Relaxed structures: Ti(0001) on AlF3(01−12) (rhombohedral trifluoride structure)

The metal film is strained to fit the substrate, and the learned potential PET-MAD placed it. DFT then relaxed the substrate's upper half and the film's two nearest planes, with the rest of the film rigid.

The strained film alone (40 Ti atoms), relaxed in r2SCAN+rVV10:
40
Lattice="0 5.0022 0 -14.4046 0 0 0 0 29.7173" pbc="T T F"
Ti -1.405 2.946 17.115
Ti -11.497 0.456 17.159
Ti -5.735 0.469 17.176
Ti -10.052 2.949 17.24
Ti -7.165 2.945 17.157
Ti -14.394 0.442 17.32
Ti -2.851 0.467 17.263
Ti -12.932 2.945 17.331
Ti -8.601 0.433 17.358
Ti -4.29 2.956 17.361
Ti -10.128 1.298 19.447
Ti -7.114 1.338 19.442
Ti -1.446 1.364 19.444
Ti -11.466 3.848 19.447
Ti -5.801 3.848 19.445
Ti -2.791 3.797 19.448
Ti -12.9 1.241 19.458
Ti -4.324 1.229 19.462
Ti -8.603 3.709 19.462
Ti -0.029 3.751 19.451
Ti -14.385 0.452 21.881
Ti -11.504 0.452 21.881
Ti -8.623 0.452 21.881
Ti -5.742 0.452 21.881
Ti -2.861 0.452 21.881
Ti -12.945 2.953 21.881
Ti -10.064 2.953 21.881
Ti -7.183 2.953 21.881
Ti -4.302 2.953 21.881
Ti -1.421 2.953 21.881
Ti -12.945 1.286 24.194
Ti -10.064 1.286 24.194
Ti -7.183 1.286 24.194
Ti -4.302 1.286 24.194
Ti -1.421 1.286 24.194
Ti -14.385 3.787 24.194
Ti -11.504 3.787 24.194
Ti -8.623 3.787 24.194
Ti -5.742 3.787 24.194
Ti -2.861 3.787 24.194

The substrate's slab alone (18 Al and 54 F atoms), relaxed in r2SCAN+rVV10:
72
Lattice="0 5.0022 0 -14.4046 0 0 0 0 29.7173" pbc="T T F"
F -11.52 2.199 5.5
F -6.719 2.199 5.5
F -1.917 2.199 5.5
F -13.115 0.629 6.813
F -8.313 0.629 6.813
F -3.512 0.629 6.813
F -13.511 3.173 6.856
F -8.71 3.173 6.856
F -3.908 3.173 6.856
Al -12.036 2.1 7.082
Al -7.235 2.1 7.082
Al -2.433 2.1 7.082
Al -14.403 4.584 7.382
Al -9.601 4.584 7.382
Al -4.8 4.584 7.382
F -10.636 0.99 7.54
F -5.834 0.99 7.54
F -1.033 0.99 7.54
F -11.048 3.596 7.564
F -6.246 3.596 7.564
F -1.445 3.596 7.564
F -12.464 2.004 8.924
F -7.662 2.004 8.924
F -2.861 2.004 8.924
F -13.858 4.514 9.027
F -9.056 4.514 9.027
F -4.255 4.514 9.027
F -11.046 0.427 10.357
F -6.245 0.427 10.357
F -1.443 0.427 10.357
F -10.561 2.929 10.357
F -5.759 2.929 10.357
F -0.957 2.929 10.357
Al -12.004 1.911 10.707
Al -7.202 1.911 10.707
Al -2.401 1.911 10.707
Al -9.603 4.412 10.707
Al -4.801 4.412 10.707
Al 0 4.412 10.707
F -13.439 0.895 11.068
F -8.637 0.895 11.068
F -3.836 0.895 11.068
F -12.961 3.383 11.068
F -8.159 3.383 11.068
F -3.357 3.383 11.068
F -11.446 1.808 12.387
F -6.645 1.808 12.387
F -1.843 1.808 12.387
F -10.06 4.318 12.489
F -5.258 4.318 12.489
F -0.457 4.318 12.489
F -13.44 2.727 13.85
F -8.639 2.727 13.85
F -3.837 2.727 13.85
F -13.029 0.33 13.872
F -8.228 0.33 13.872
F -3.426 0.33 13.872
Al -11.993 1.738 14.03
Al -7.192 1.738 14.03
Al -2.39 1.738 14.03
Al -9.627 4.222 14.332
Al -4.826 4.222 14.332
Al -0.024 4.222 14.332
F -10.708 0.689 14.602
F -5.906 0.689 14.602
F -1.105 0.689 14.602
F -11.102 3.148 14.559
F -6.3 3.148 14.559
F -1.499 3.148 14.559
F -13.913 4.124 15.913
F -9.111 4.124 15.913
F -4.309 4.124 15.913

The strained film alone (40 Ti atoms), relaxed in r2SCAN+rVV10:
40
Lattice="0 5.0022 0 -14.4046 0 0 0 0 29.7173" pbc="T T F"
Ti -14.062 1.985 18.139
Ti -11.181 1.985 18.139
Ti -8.3 1.985 18.139
Ti -5.419 1.985 18.139
Ti -2.538 1.985 18.139
Ti -12.621 4.486 18.139
Ti -9.741 4.486 18.139
Ti -6.86 4.486 18.139
Ti -3.979 4.486 18.139
Ti -1.098 4.486 18.139
Ti -14.055 0.321 20.341
Ti -11.174 0.321 20.341
Ti -8.293 0.321 20.341
Ti -5.412 0.321 20.341
Ti -2.531 0.321 20.341
Ti -12.614 2.822 20.341
Ti -9.733 2.822 20.341
Ti -6.852 2.822 20.341
Ti -3.971 2.822 20.341
Ti -1.09 2.822 20.341
Ti -14.054 1.983 22.779
Ti -11.173 1.983 22.779
Ti -8.292 1.983 22.779
Ti -5.411 1.983 22.779
Ti -2.53 1.983 22.779
Ti -12.613 4.484 22.779
Ti -9.732 4.484 22.779
Ti -6.852 4.484 22.779
Ti -3.971 4.484 22.779
Ti -1.09 4.484 22.779
Ti -14.054 0.315 25.092
Ti -11.173 0.315 25.092
Ti -8.292 0.315 25.092
Ti -5.411 0.315 25.092
Ti -2.53 0.315 25.092
Ti -12.613 2.816 25.092
Ti -9.732 2.816 25.092
Ti -6.852 2.816 25.092
Ti -3.971 2.816 25.092
Ti -1.09 2.816 25.092
